Relaxed structures: Fm-3m Ag(110) on Fm-3m ZrO2(110)

3 cells of Ag(110) on 2 of ZrO2(110), with [1-1-2] along [001]; the film is strained by +1.6% and +1.6% in the plane and −1.0% along its normal. The learned potential PET-MAD placed the film on the substrate, for up to three pairs of terminations. DFT then relaxed up to 6 Å on each side of the interface, with the rest of the substrate held and the rest of the film rigid, and the same atoms of each slab alone.

The strained slab of Fm-3m Ag(110) alone (Ag24), relaxed in r2SCAN+rVV10:
24
Lattice="0 5.0807 0 -7.1852 0 0 0 0 23.04" pbc="T T F"
Ag -4.72 0.942 6.625
Ag -7.117 2.635 6.628
Ag -2.329 4.326 6.626
Ag -7.115 0.095 7.906
Ag -2.325 1.786 7.905
Ag -4.722 3.484 7.904
Ag -4.722 0.944 9.408
Ag -7.116 2.636 9.412
Ag -2.327 4.329 9.408
Ag -7.118 0.097 10.799
Ag -2.328 1.79 10.799
Ag -4.723 3.484 10.799
Ag -4.721 0.943 12.239
Ag -7.116 2.636 12.239
Ag -2.326 4.33 12.239
Ag -7.115 0.094 13.638
Ag -2.325 1.788 13.638
Ag -4.72 3.481 13.638
Ag -4.72 0.939 15.133
Ag -7.115 2.633 15.133
Ag -2.325 4.326 15.133
Ag -7.117 0.092 16.415
Ag -2.327 1.785 16.415
Ag -4.722 3.479 16.415
